Relaxed structures from a DFT study of one HCl molecule in amorphous Si4O5N2

They can include metastable forms, forms that only their symmetry keeps from distorting, and reference structures, such as a clean host or a free molecule. Many lattices were held, and may come from another functional. Learned potentials proposed many of the starting structures, and made any amorphous part.

A cell of the film with one added HCl (1 Cl, 1 H, 20 N, 50 O and 40 Si atoms), relaxed in r2SCAN+rVV10:
112
Lattice="11.6007 0.2662 -0.1371 0.2662 11.3805 0.1104 -0.1371 0.1104 11.2703" pbc="T T T"
O 8.363 3.088 0.308
N 5.75 4.028 0.447
O 10.572 6.404 0.517
Si 4.741 7.85 0.473
Si 4.124 3.384 0.608
O 5.852 6.683 0.606
O 3.052 4.591 0.675
Si 2.237 5.982 0.849
O 3.296 7.201 0.799
O 10.11 9.174 1.018
Si 4.363 10.63 1.116
Si 7.143 3.479 1.31
O 4.81 9.12 1.461
N 0.147 0.65 1.58
N 9.036 11.561 1.643
O 5.22 0.169 1.667
O 2.94 11.078 1.731
O 4.065 2.55 1.986
Si 11.092 5.977 1.971
Si 10.226 0.895 2.187
O 10.737 4.39 2.187
Si 9.407 10.005 2.226
N 6.686 2.194 2.297
N 1.221 5.93 2.291
O 8.023 4.434 2.37
Si 1.493 0.108 2.599
Si 5.164 1.507 2.569
Si 7.891 1.11 2.785
N 9.396 2.11 3.006
Si 9.429 3.824 2.991
O 10.157 6.817 2.982
O 10.657 10.758 3.21
N 8.702 9.085 3.448
O 1.839 1.276 3.642
O 1.465 10.132 3.603
O 2.158 3.865 3.798
H 6.791 4.825 3.755
Si 1.751 5.425 3.881
O 4.628 1.113 4.023
O 6.247 8.642 4.035
N 7.516 11.487 3.993
Si 9.696 7.873 4.1
Si 7.33 9.908 4.314
Si 11.727 10.116 4.333
Cl 5.69 4.696 4.43
O 9.643 4.396 4.494
O 3.001 6.27 4.487
Si 1.889 2.525 4.676
N 11.217 8.545 4.747
N 0.446 5.578 5.053
Si 11.06 4.46 5.283
O 8.909 7.152 5.306
N 0.375 2.723 5.431
O 11.601 11.192 5.514
Si 4.26 1.032 5.561
Si 5.867 8.448 5.62
O 4.287 8.22 5.767
N 3.116 2.296 5.887
Si 3.301 6.969 5.938
Si 0.353 7.078 5.947
N 6.745 9.861 6.012
O 3.644 11.079 6.056
O 1.847 7.56 6.376
O 5.568 0.985 6.527
O 6.586 7.251 6.485
Si 8.176 7.194 6.77
N 10.739 4.298 6.965
O 3.935 5.958 7.038
Si 0.058 2.596 7.141
Si 11.662 11.247 7.125
N 11.025 7.164 7.24
Si 6.731 11.092 7.167
O 11.057 1.403 7.453
Si 2.914 2.531 7.58
O 8.749 8.473 7.624
Si 3.114 10.948 7.589
N 8.624 5.843 7.693
O 10.764 10.054 7.719
O 1.556 10.595 7.681
O 8.23 11.56 7.685
Si 10.326 5.66 7.84
O 6.241 4.624 7.858
O 1.395 2.952 7.973
Si 4.686 5.025 8.131
Si 10.32 8.537 8.076
O 3.887 3.641 8.176
O 3.908 9.743 8.29
N 3.147 1.026 8.37
Si 7.649 4.845 8.645
N 6.325 10.649 8.859
O 8.529 3.514 9.003
Si 7.891 11.233 9.272
O 10.763 5.566 9.392
O 4.667 5.681 9.636
Si 4.894 10.015 9.55
N 10.661 8.3 9.764
O 7.754 1.224 9.992
O 8.822 10.161 10.039
Si 2.957 1.061 10.084
O 7.265 5.567 10.071
Si 8.742 2.472 10.24
O 4.962 8.566 10.274
Si 11.172 6.774 10.385
O 1.355 1.032 10.477
O 10.305 2.006 10.475
O 11.321 10.857 10.628
O 3.565 2.441 10.705
Si 10.208 9.671 10.707
N 4.088 11.039 10.71
Si 5.819 5.582 10.801
O 1.152 6.367 10.834
Si -0.096 0.717 11.096

A cell of the film with one added HCl (1 Cl, 1 H, 20 N, 50 O and 40 Si atoms), relaxed in r2SCAN+rVV10:
112
Lattice="11.6007 0.2662 -0.1371 0.2662 11.3805 0.1104 -0.1371 0.1104 11.2703" pbc="T T T"
O 8.331 3.078 0.313
N 5.737 4.032 0.47
O 10.585 6.444 0.51
Si 4.729 7.832 0.47
Si 4.121 3.374 0.614
O 5.861 6.688 0.593
O 3.031 4.564 0.68
O 3.3 7.172 0.826
Si 2.231 5.964 0.851
O 10.157 9.204 1.029
Si 4.368 10.624 1.106
Si 7.133 3.491 1.338
O 4.803 9.112 1.446
N 0.152 0.656 1.571
O 5.237 0.143 1.673
O 2.954 11.099 1.717
N 9.04 11.57 1.676
O 4.06 2.534 1.997
Si 11.091 5.997 1.963
Si 10.241 0.928 2.195
O 10.712 4.419 2.158
Si 9.452 10.023 2.239
N 6.674 2.181 2.305
N 1.224 5.933 2.292
O 8.004 4.45 2.365
Si 1.5 0.111 2.582
Si 5.156 1.486 2.57
Si 7.919 1.148 2.797
N 9.409 2.15 2.989
Si 9.404 3.873 2.991
O 10.176 6.865 2.968
O 10.682 10.796 3.236
N 8.727 9.129 3.466
O 1.841 1.275 3.631
O 1.487 10.124 3.572
O 2.155 3.86 3.783
Si 1.768 5.426 3.876
O 4.645 1.046 4.03
O 6.259 8.735 3.995
Si 9.719 7.9 4.103
N 7.614 11.568 4.114
Si 7.374 9.957 4.349
Si 11.767 10.13 4.336
O 9.689 4.479 4.465
O 3.051 6.233 4.48
Si 1.88 2.525 4.664
N 11.239 8.566 4.75
H 7.298 1.542 5.062
N 0.481 5.594 5.058
Si 11.08 4.483 5.275
O 8.942 7.17 5.303
N 0.371 2.73 5.417
Cl 7.387 2.809 5.544
O 11.701 11.192 5.532
Si 4.191 0.968 5.553
Si 5.887 8.449 5.57
O 4.31 8.212 5.719
N 3.112 2.286 5.869
Si 3.323 6.965 5.923
Si 0.372 7.093 5.946
N 6.78 9.832 6.028
O 3.496 11.063 6.031
O 6.599 7.216 6.392
O 1.874 7.573 6.354
O 5.442 0.834 6.579
Si 8.179 7.181 6.749
N 10.754 4.313 6.956
O 3.95 5.973 7.042
Si 0.054 2.601 7.127
Si 11.662 11.245 7.146
N 11.033 7.177 7.234
Si 6.7 11.025 7.218
O 11.054 1.409 7.444
Si 2.913 2.526 7.564
O 8.732 8.452 7.634
Si 3.071 10.938 7.6
N 8.625 5.835 7.681
O 10.714 10.066 7.686
O 8.192 11.543 7.704
Si 10.331 5.668 7.831
O 1.524 10.566 7.797
O 6.238 4.648 7.855
O 1.396 2.955 7.953
Si 4.683 5.024 8.134
Si 10.308 8.543 8.067
O 3.89 3.636 8.157
O 3.928 9.75 8.254
N 3.129 1.024 8.363
Si 7.65 4.841 8.639
N 6.331 10.592 8.905
O 8.524 3.51 9.007
Si 7.886 11.221 9.297
O 10.761 5.582 9.386
O 4.656 5.66 9.647
Si 4.873 9.993 9.553
N 10.678 8.317 9.753
O 7.738 1.219 10.003
Si 2.953 1.063 10.077
O 7.261 5.558 10.069
O 8.835 10.165 10.061
Si 8.723 2.473 10.249
O 4.892 8.535 10.258
Si 11.183 6.788 10.375
O 1.353 1.059 10.476
O 10.289 2.008 10.483
O 11.338 10.872 10.61
O 3.582 2.429 10.707
Si 10.233 9.682 10.707
N 4.078 11.033 10.701
Si 5.818 5.572 10.805
O 1.163 6.364 10.826
Si -0.098 0.733 11.088

A cell of the film with one added HCl (1 Cl, 1 H, 20 N, 50 O and 40 Si atoms), relaxed in r2SCAN+rVV10:
112
Lattice="11.6007 0.2662 -0.1371 0.2662 11.3805 0.1104 -0.1371 0.1104 11.2703" pbc="T T T"
O 8.351 3.053 0.295
N 5.757 4.014 0.459
O 10.587 6.384 0.522
Si 4.746 7.837 0.477
Si 4.135 3.365 0.616
O 5.859 6.673 0.617
O 3.062 4.572 0.679
O 3.302 7.183 0.796
Si 2.245 5.962 0.851
O 10.12 9.166 1.02
Si 4.369 10.618 1.113
Si 7.159 3.472 1.322
O 4.808 9.107 1.465
N 0.15 0.638 1.577
N 9.043 11.555 1.647
O 5.23 0.158 1.652
O 2.946 11.071 1.726
O 4.078 2.54 2.001
Si 11.105 5.957 1.978
Si 10.23 0.895 2.192
O 10.753 4.376 2.21
Si 9.418 9.999 2.227
N 6.691 2.183 2.302
O 8.05 4.433 2.331
N 1.237 5.914 2.295
Si 1.496 0.091 2.592
Si 5.176 1.484 2.571
Si 7.899 1.105 2.793
N 9.399 2.106 3.015
Si 9.418 3.828 2.997
O 10.174 6.81 2.981
O 10.663 10.752 3.216
N 8.711 9.074 3.445
O 1.838 1.253 3.643
O 1.471 10.111 3.592
O 2.162 3.836 3.793
Si 1.768 5.399 3.882
O 4.622 1.064 4.013
O 6.251 8.632 4.022
N 7.519 11.474 3.992
Si 9.705 7.861 4.096
Si 7.338 9.893 4.307
Si 11.737 10.103 4.33
O 9.648 4.391 4.503
O 3.038 6.219 4.492
Si 1.89 2.501 4.675
N 11.226 8.533 4.746
Cl 5.995 4.252 4.794
N 0.462 5.56 5.053
Si 11.068 4.444 5.28
O 8.926 7.144 5.307
N 0.381 2.705 5.432
O 11.623 11.176 5.516
Si 4.262 1.004 5.554
Si 5.877 8.427 5.607
O 4.299 8.192 5.757
N 3.115 2.263 5.886
Si 3.313 6.943 5.935
Si 0.36 7.062 5.941
N 6.756 9.835 6.007
H 6.28 4.29 6.059
O 3.65 11.05 6.061
O 1.859 7.542 6.36
O 5.573 0.962 6.521
O 6.595 7.221 6.465
Si 8.186 7.181 6.763
N 10.75 4.283 6.966
Si 0.067 2.58 7.141
O 3.938 5.956 7.064
Si 11.671 11.23 7.127
N 11.035 7.148 7.239
Si 6.736 11.067 7.159
O 11.066 1.387 7.454
Si 2.92 2.506 7.577
O 8.755 8.451 7.632
Si 3.12 10.926 7.594
N 8.627 5.822 7.686
O 10.768 10.037 7.716
O 1.562 10.576 7.693
O 8.236 11.534 7.675
Si 10.336 5.644 7.836
O 6.241 4.622 7.861
O 1.405 2.936 7.973
Si 10.329 8.52 8.077
O 3.9 3.618 8.172
Si 4.669 5.016 8.156
O 3.912 9.718 8.292
N 3.156 1.007 8.372
Si 7.664 4.84 8.661
N 6.331 10.624 8.852
O 8.524 3.497 9
Si 7.899 11.204 9.262
O 10.758 5.553 9.392
Si 4.901 9.995 9.549
O 4.67 5.659 9.656
N 10.674 8.283 9.766
O 7.76 1.199 9.975
O 8.83 10.137 10.034
Si 2.963 1.043 10.086
O 7.264 5.561 10.075
Si 8.742 2.447 10.236
O 4.972 8.548 10.278
Si 11.18 6.756 10.388
O 1.36 1.019 10.475
O 10.309 1.99 10.465
O 11.328 10.843 10.623
O 3.575 2.42 10.714
Si 10.218 9.655 10.708
N 4.093 11.019 10.706
Si 5.825 5.567 10.823
O 1.161 6.34 10.832
Si -0.093 0.704 11.093

A cell of the film with one added HCl (1 Cl, 1 H, 20 N, 50 O and 40 Si atoms), relaxed in r2SCAN+rVV10:
112
Lattice="11.6007 0.2662 -0.1371 0.2662 11.3805 0.1104 -0.1371 0.1104 11.2703" pbc="T T T"
Cl 0.619 3.435 0.187
O 8.336 3.061 0.327
N 5.737 4.025 0.43
O 10.549 6.428 0.532
Si 4.71 7.893 0.492
Si 4.094 3.435 0.612
O 5.785 6.691 0.616
O 3.149 4.747 0.684
O 3.239 7.323 0.843
Si 2.216 6.068 0.865
O 9.996 9.181 1.029
Si 4.342 10.669 1.126
Si 7.125 3.508 1.328
O 4.841 9.174 1.465
N 0.085 0.63 1.572
O 5.178 0.242 1.662
O 2.909 11.093 1.745
N 8.966 11.593 1.669
O 4.026 2.622 2.004
Si 11.064 6.017 1.994
Si 10.168 0.919 2.194
Si 9.334 10.032 2.242
O 10.709 4.442 2.278
O 8.004 4.475 2.349
N 1.199 5.974 2.306
N 6.641 2.256 2.356
Si 1.439 0.116 2.592
Si 5.116 1.563 2.582
Si 7.841 1.151 2.822
N 9.357 2.142 3.024
Si 9.367 3.867 3.025
O 10.122 6.873 2.983
O 10.599 10.775 3.216
N 8.642 9.115 3.474
O 1.769 1.293 3.636
O 1.414 10.147 3.608
O 2.103 3.873 3.795
Si 1.719 5.439 3.887
O 4.56 1.153 4.027
O 6.18 8.681 4.032
N 7.456 11.521 4.02
Si 9.647 7.905 4.113
Si 7.273 9.937 4.325
Si 11.673 10.142 4.336
O 9.578 4.419 4.539
O 3 6.242 4.501
Si 1.829 2.537 4.675
N 11.169 8.574 4.76
N 0.408 5.601 5.055
Si 11.013 4.488 5.292
O 8.875 7.163 5.313
N 0.328 2.748 5.445
O 11.545 11.22 5.516
Si 4.198 1.042 5.566
Si 5.818 8.465 5.618
O 4.24 8.23 5.777
N 3.052 2.308 5.896
Si 3.265 6.971 5.945
Si 0.306 7.103 5.947
N 6.698 9.869 6.022
O 3.589 11.088 6.066
O 6.54 7.242 6.449
O 1.809 7.564 6.369
O 5.511 0.999 6.524
Si 8.127 7.201 6.766
N 10.71 4.331 6.981
O 3.909 5.964 7.041
Si 0.008 2.619 7.149
Si 11.6 11.27 7.128
N 10.976 7.197 7.239
Si 6.676 11.106 7.166
O 11.004 1.429 7.455
Si 2.865 2.542 7.59
O 8.684 8.487 7.62
Si 3.054 10.963 7.6
N 8.581 5.856 7.701
O 10.7 10.078 7.723
O 1.495 10.619 7.681
O 8.166 11.588 7.693
Si 10.286 5.695 7.843
O 6.204 4.625 7.858
O 1.343 2.967 8.008
Si 4.652 5.033 8.138
Si 10.254 8.561 8.077
O 3.835 3.656 8.188
O 3.832 9.754 8.31
N 3.103 1.042 8.379
Si 7.611 4.853 8.656
N 6.263 10.644 8.844
O 8.481 3.515 9.021
Si 7.81 11.256 9.276
O 10.748 5.613 9.386
O 4.633 5.695 9.635
Si 4.84 10.029 9.554
N 10.567 8.307 9.767
O 7.578 1.256 9.992
O 8.772 10.221 10.048
Si 2.902 1.066 10.095
O 7.225 5.592 10.073
Si 8.649 2.437 10.241
H 0.968 3.599 10.266
O 4.919 8.583 10.281
O 1.295 0.929 10.433
O 10.167 1.832 10.409
Si 11.139 6.812 10.399
O 3.445 2.479 10.737
Si 10.131 9.668 10.723
O 11.31 10.778 10.668
N 4.067 11.069 10.72
Si 5.779 5.597 10.808
O 1.131 6.476 10.845
Si 11.441 0.929 10.948

A cell of the film with one added HCl (1 Cl, 1 H, 20 N, 50 O and 40 Si atoms), relaxed in r2SCAN+rVV10:
112
Lattice="11.6007 0.2662 -0.1371 0.2662 11.3805 0.1104 -0.1371 0.1104 11.2703" pbc="T T T"
O 8.39 3.022 0.29
N 5.786 3.945 0.426
Si 4.634 7.756 0.39
O 10.572 6.394 0.508
Si 4.175 3.283 0.588
O 5.731 6.579 0.582
O 3.098 4.484 0.691
O 3.191 7.114 0.666
Si 2.219 5.838 0.802
Cl 7.514 8.844 1.021
O 10.363 9.203 1.02
Si 4.367 10.554 1.073
Si 7.178 3.415 1.304
O 4.642 9.002 1.42
N 0.183 0.609 1.536
N 9.098 11.518 1.644
O 2.971 11.098 1.651
O 5.536 11.389 1.777
O 4.117 2.414 1.945
Si 11.108 5.939 1.951
H 6.893 8.524 2.146
Si 10.283 0.839 2.192
O 10.739 4.361 2.159
Si 9.433 9.927 2.161
N 6.718 2.109 2.27
N 1.242 5.844 2.26
O 8.034 4.373 2.353
Si 5.22 1.375 2.537
Si 1.791 11.438 2.652
Si 7.96 1.072 2.779
N 9.447 2.075 2.99
Si 9.438 3.789 2.975
O 10.216 6.812 2.967
O 10.733 10.745 3.219
O 1.544 10.058 3.523
O 1.865 1.201 3.611
N 8.87 9.107 3.553
O 2.192 3.78 3.754
Si 1.791 5.341 3.842
O 6.377 8.663 3.933
O 4.671 1.001 3.996
N 7.591 11.492 4.033
Si 9.826 7.849 4.127
O 3.08 6.156 4.428
Si 0.222 9.804 4.43
Si 7.481 9.914 4.351
O 9.687 4.362 4.476
Si 1.918 2.447 4.64
N 11.35 8.491 4.748
N 0.511 5.509 5.037
Si 11.104 4.399 5.258
O 9.034 7.09 5.302
N 0.41 2.656 5.399
Si 4.274 0.922 5.527
Si 5.951 8.382 5.511
O 11.772 11.123 5.503
O 4.374 8.127 5.617
N 3.154 2.212 5.841
Si 3.39 6.88 5.864
Si 0.445 7.006 5.943
N 6.816 9.771 5.995
O 3.62 10.992 6.014
O 6.663 7.155 6.335
O 1.953 7.46 6.357
O 5.568 0.85 6.517
Si 8.236 7.119 6.724
N 10.784 4.226 6.943
O 4.05 5.894 6.966
Si 0.096 2.52 7.108
Si 11.733 11.163 7.114
N 11.095 7.085 7.229
Si 6.774 10.994 7.168
O 11.111 1.322 7.423
Si 2.95 2.452 7.531
N 8.649 5.764 7.646
O 8.796 8.38 7.62
Si 3.148 10.869 7.568
O 10.795 9.976 7.657
O 8.273 11.479 7.667
O 6.284 4.546 7.823
Si 10.351 5.586 7.808
O 1.603 10.492 7.75
O 1.437 2.876 7.933
O 3.921 3.57 8.109
Si 4.731 4.943 8.085
Si 10.376 8.462 8.053
O 4.005 9.681 8.22
N 3.192 0.955 8.329
Si 7.679 4.79 8.628
N 6.404 10.541 8.864
O 8.549 3.458 8.992
Si 7.968 11.153 9.264
O 10.689 5.498 9.381
Si 4.944 9.942 9.519
O 4.675 5.582 9.592
N 10.751 8.245 9.74
Si 3.006 1.004 10.043
O 7.805 1.154 9.969
O 7.262 5.53 10.043
O 8.935 10.11 10.036
Si 8.778 2.414 10.225
O 4.934 8.479 10.224
O 1.411 1.03 10.445
O 10.347 1.967 10.437
Si 11.167 6.687 10.363
O 11.433 10.838 10.524
O 3.641 2.377 10.65
Si 10.35 9.637 10.682
N 4.133 10.973 10.666
Si 5.811 5.496 10.773
O 1.128 6.124 10.78
Si -0.041 0.694 11.054

A cell of the film with one added HCl (1 Cl, 1 H, 20 N, 50 O and 40 Si atoms), relaxed in r2SCAN+rVV10:
112
Lattice="11.6342 0.0814 0.1284 0.0726 10.8882 0.2181 0.1301 0.2292 11.4062" pbc="T T T"
O 5.084 1.833 0.302
N 9.281 4.711 0.313
N 11.43 3.11 0.423
Si 1.464 6.421 0.351
O 6.721 4.936 0.525
O 7.692 2.488 0.603
Si 6.616 1.281 0.704
N 9.677 7.413 0.68
N 0.714 7.946 0.685
O 4.343 5.189 1.327
Si 9.163 8.908 1.371
Si 9.529 5.871 1.52
N 1.886 5.817 1.928
O 6.952 0.555 2.119
Si 10.935 3.354 2.096
Si 0.259 8.67 2.164
O 10.449 9.519 2.161
N 10.904 5.097 2.324
O 4.066 7.679 2.329
O 7.866 8.643 2.288
Si 3.508 6.096 2.354
O 1.318 9.868 2.504
O 8.294 6.035 2.551
O 9.458 2.973 2.751
O 0.351 2.366 2.851
Si 0.545 5.804 3.017
Si 7.808 7.383 3.307
O 5.45 2.133 3.445
O 3.137 0.462 3.488
N 11.612 7.477 3.481
Si 6.738 1.063 3.659
O 6.311 7.253 3.822
O 3.912 6.01 3.94
Si 4.707 7.475 3.867
Si 1.853 10.473 3.899
Si 4.424 1.131 4.244
Si 9.035 2.96 4.34
O 8.104 1.582 4.375
O 0.871 5.023 4.412
O 8.937 7.697 4.406
Si 0.298 2.035 4.471
N 0.515 0.334 4.701
Si 10.485 7.53 4.8
O 4.411 8.728 4.827
O 7.96 4.051 4.941
O 1.865 9.172 4.894
N 5.801 10.942 4.854
O 1.618 2.732 5.11
N 10.602 3.147 5.182
O 10.79 8.928 5.546
O 3.938 1.759 5.628
Si 11.429 4.669 5.722
O 10.586 6.118 5.712
Si 0.531 9.633 5.737
O 3.694 4.331 5.827
Si 5.269 9.679 5.837
Si 2.931 2.927 6.009
O 7.629 6.355 6.146
O 5.124 6.645 6.135
Si 7.589 4.752 6.372
O 6.503 8.836 6.487
Si 4.601 5.251 6.777
Si 6.488 7.26 6.822
O 0.482 4.33 7.083
O 4.274 10.219 7.05
O 0.86 9.065 7.209
N 6.093 4.45 7.285
O 8.889 4.427 7.266
H 9.979 6.631 7.386
O 2.547 2.785 7.56
O 3.648 5.813 7.964
Si 1.36 3.598 8.295
Cl 9.484 7.373 8.328
O 9.583 2.268 8.351
O 6.467 7.017 8.423
O 11.33 11.059 8.418
Si 3.801 10.13 8.61
Si 9.148 3.776 8.701
Si 0.591 9.664 8.673
Si 10.076 0.897 9.02
O 5.604 2.448 9.008
Si 6.097 3.993 8.988
O 0.67 2.478 9.221
N 2.141 10.038 9.204
O 8.85 10.853 9.162
N 4.561 8.761 9.275
O 10.455 4.426 9.41
O 2.05 4.555 9.424
Si 3.383 5.49 9.527
N 3.959 0.515 9.612
N 7.725 4.041 9.629
Si 6.068 8.037 9.617
O 7.35 8.956 9.825
O 11.37 8.835 9.864
N 4.94 4.871 10.021
Si 5.282 1.374 10.177
Si 7.932 10.339 10.372
O 10.629 1.117 10.547
N 2.909 6.782 10.642
N 6.7 0.526 10.69
Si 0.345 1.906 10.713
Si 2.679 10.744 10.692
Si 3.954 8.18 10.797
Si 10.918 4.725 10.934
N 0.205 6.08 10.865
N 5.492 7.396 11.111
Si 11.224 7.798 11.116
O 1.562 0.892 11.18
Si 7.958 4.182 11.337
Si 5.433 5.718 11.467
O 3.279 9.468 11.578
O 8.92 10.154 11.623

A cell of the film with one added HCl (1 Cl, 1 H, 20 N, 50 O and 40 Si atoms), relaxed in r2SCAN+rVV10:
112
Lattice="11.6342 0.0814 0.1284 0.0726 10.8882 0.2181 0.1301 0.2292 11.4062" pbc="T T T"
O 5.001 1.75 0.326
N 9.292 4.685 0.34
Si 1.458 6.449 0.348
N 11.453 3.111 0.432
O 6.758 5.047 0.513
N 0.681 7.98 0.643
Si 6.564 1.298 0.703
O 7.576 2.56 0.687
N 9.652 7.399 0.66
O 4.356 5.223 1.324
Si 9.127 8.886 1.369
Si 9.539 5.862 1.535
N 1.883 5.863 1.928
O 6.928 0.509 2.073
Si 10.95 3.361 2.105
Si 0.221 8.675 2.147
O 10.403 9.507 2.159
N 10.923 5.102 2.324
O 4.081 7.688 2.346
O 7.829 8.604 2.275
Si 3.507 6.114 2.356
O 1.269 9.889 2.463
O 8.323 6.023 2.587
O 9.469 2.99 2.745
O 0.36 2.366 2.854
Si 0.547 5.821 3.03
Si 7.804 7.371 3.324
O 3.098 0.473 3.434
O 5.436 2.114 3.396
N 11.586 7.488 3.474
Si 6.718 1.035 3.61
O 6.311 7.22 3.846
O 3.902 5.999 3.941
Si 4.708 7.458 3.883
Si 1.822 10.481 3.857
Si 4.401 1.11 4.186
O 8.091 1.579 4.287
Si 9.026 2.955 4.329
O 0.876 5.029 4.419
O 8.922 7.735 4.417
Si 0.297 2.038 4.475
N 0.503 0.332 4.689
Si 10.467 7.522 4.819
O 1.848 9.166 4.833
N 5.756 10.892 4.759
O 4.387 8.691 4.852
O 7.959 4.041 4.962
O 1.623 2.727 5.107
N 10.598 3.143 5.181
O 3.939 1.736 5.586
O 10.79 8.914 5.58
Si 11.415 4.682 5.727
O 10.563 6.107 5.688
Si 0.54 9.626 5.713
O 3.726 4.303 5.835
Si 5.256 9.672 5.819
Si 2.943 2.906 5.999
O 5.155 6.626 6.145
O 7.687 6.36 6.199
Si 7.616 4.748 6.398
O 6.497 8.832 6.47
Si 4.618 5.238 6.786
Si 6.512 7.26 6.823
O 4.233 10.197 7.019
Cl 6.962 1.076 7.105
O 0.487 4.323 7.083
O 0.919 9.072 7.179
O 8.901 4.384 7.292
N 6.113 4.467 7.312
O 2.544 2.76 7.55
H 7.945 0.482 7.734
O 3.65 5.807 7.957
Si 1.374 3.597 8.289
O 6.56 7.051 8.434
O 11.378 11.036 8.436
O 9.634 2.256 8.464
Si 3.788 10.098 8.583
Si 9.153 3.768 8.738
Si 0.601 9.604 8.657
Si 6.089 4.042 9.017
Si 10.179 0.89 9.089
O 5.428 2.575 9.092
O 0.669 2.49 9.234
N 4.544 8.722 9.234
N 2.133 9.985 9.236
O 8.96 10.815 9.208
O 2.074 4.547 9.423
O 10.446 4.473 9.42
Si 3.39 5.511 9.529
N 3.971 0.472 9.575
Si 6.073 8.066 9.603
N 7.719 4.021 9.659
O 11.299 8.693 9.728
O 7.318 9.044 9.774
N 4.964 4.965 10.034
Si 5.243 1.392 10.162
Si 7.929 10.382 10.382
N 6.739 0.64 10.621
O 10.732 1.052 10.612
N 2.906 6.8 10.642
Si 0.412 1.916 10.741
Si 2.703 10.732 10.69
Si 3.957 8.192 10.784
Si 10.927 4.717 10.949
N 0.208 6.072 10.875
N 5.511 7.468 11.124
Si 11.199 7.778 11.089
O 1.65 0.93 11.189
Si 7.941 4.211 11.367
Si 5.45 5.794 11.478
O 3.308 9.473 11.588
O 8.876 10.159 11.648

A cell of the film with one added HCl (1 Cl, 1 H, 20 N, 50 O and 40 Si atoms), relaxed in r2SCAN+rVV10:
112
Lattice="11.6342 0.0814 0.1284 0.0726 10.8882 0.2181 0.1301 0.2292 11.4062" pbc="T T T"
O 5.049 1.853 0.261
N 9.291 4.696 0.322
Si 1.468 6.451 0.336
N 11.459 3.118 0.427
O 6.733 4.943 0.533
O 7.665 2.483 0.602
N 0.695 7.986 0.631
Si 6.57 1.291 0.684
N 9.662 7.406 0.67
O 4.345 5.19 1.319
Si 9.139 8.893 1.386
Si 9.541 5.863 1.527
N 1.894 5.863 1.916
O 6.869 0.556 2.098
Si 10.956 3.36 2.095
Si 0.237 8.667 2.141
O 10.422 9.507 2.172
N 10.927 5.099 2.317
Si 3.519 6.107 2.347
O 4.109 7.676 2.327
O 7.839 8.613 2.292
O 1.293 9.87 2.464
O 8.318 6.023 2.571
O 9.467 3.004 2.723
O 0.353 2.354 2.85
Si 0.56 5.81 3.016
Si 7.815 7.368 3.326
O 3.095 0.47 3.447
O 5.358 2.148 3.414
N 11.604 7.475 3.457
Si 6.661 1.102 3.623
O 3.905 6.01 3.937
O 6.324 7.217 3.855
Si 4.723 7.464 3.873
Si 1.824 10.47 3.861
Si 4.364 1.131 4.227
O 8.005 1.714 4.276
Si 9.018 3.026 4.303
O 0.891 5.018 4.404
O 8.947 7.72 4.408
Si 0.274 2.019 4.47
N 0.495 0.314 4.679
Si 10.49 7.488 4.801
O 4.414 8.719 4.823
O 1.871 9.165 4.846
N 5.757 10.962 4.839
O 7.988 4.148 4.931
O 1.583 2.721 5.131
N 10.585 3.147 5.162
O 3.885 1.73 5.625
O 10.854 8.831 5.606
Si 11.426 4.663 5.71
O 10.563 6.074 5.661
Si 0.556 9.615 5.72
O 3.709 4.306 5.825
Si 5.242 9.694 5.833
Si 2.909 2.92 6.013
O 5.143 6.629 6.133
O 7.689 6.416 6.222
Cl 8.789 10.806 6.315
Si 7.633 4.802 6.386
O 6.454 8.846 6.516
Si 4.618 5.232 6.77
Si 6.481 7.271 6.838
O 4.227 10.208 7.045
O 0.479 4.321 7.076
O 0.94 9.116 7.199
H 8.972 9.908 7.209
O 8.912 4.417 7.276
N 6.124 4.468 7.281
O 2.544 2.79 7.57
O 3.666 5.802 7.955
Si 1.354 3.607 8.296
O 9.628 2.279 8.429
O 6.527 7.03 8.441
O 11.345 11.033 8.479
Si 3.781 10.108 8.612
Si 9.169 3.789 8.717
Si 0.593 9.621 8.68
O 5.598 2.461 8.981
Si 6.113 4.002 8.981
Si 10.116 0.904 9.086
O 0.671 2.488 9.236
O 8.888 10.866 9.247
N 4.584 8.761 9.276
N 2.131 9.971 9.265
O 10.464 4.483 9.41
O 2.052 4.569 9.419
Si 3.393 5.495 9.522
N 3.937 0.512 9.585
N 7.735 4.047 9.634
Si 6.093 8.046 9.627
O 11.287 8.688 9.726
O 7.382 8.966 9.814
N 4.954 4.88 10.017
Si 5.257 1.384 10.142
Si 7.92 10.35 10.408
O 10.683 1.094 10.608
N 2.921 6.794 10.634
N 6.664 0.529 10.675
Si 0.387 1.912 10.736
Si 2.693 10.73 10.714
Si 3.978 8.184 10.801
Si 10.933 4.723 10.943
N 0.211 6.078 10.875
N 5.515 7.402 11.117
Si 11.201 7.781 11.091
O 1.611 0.91 11.2
Si 7.961 4.179 11.345
Si 5.445 5.722 11.467
O 3.329 9.473 11.603
O 8.879 10.172 11.677
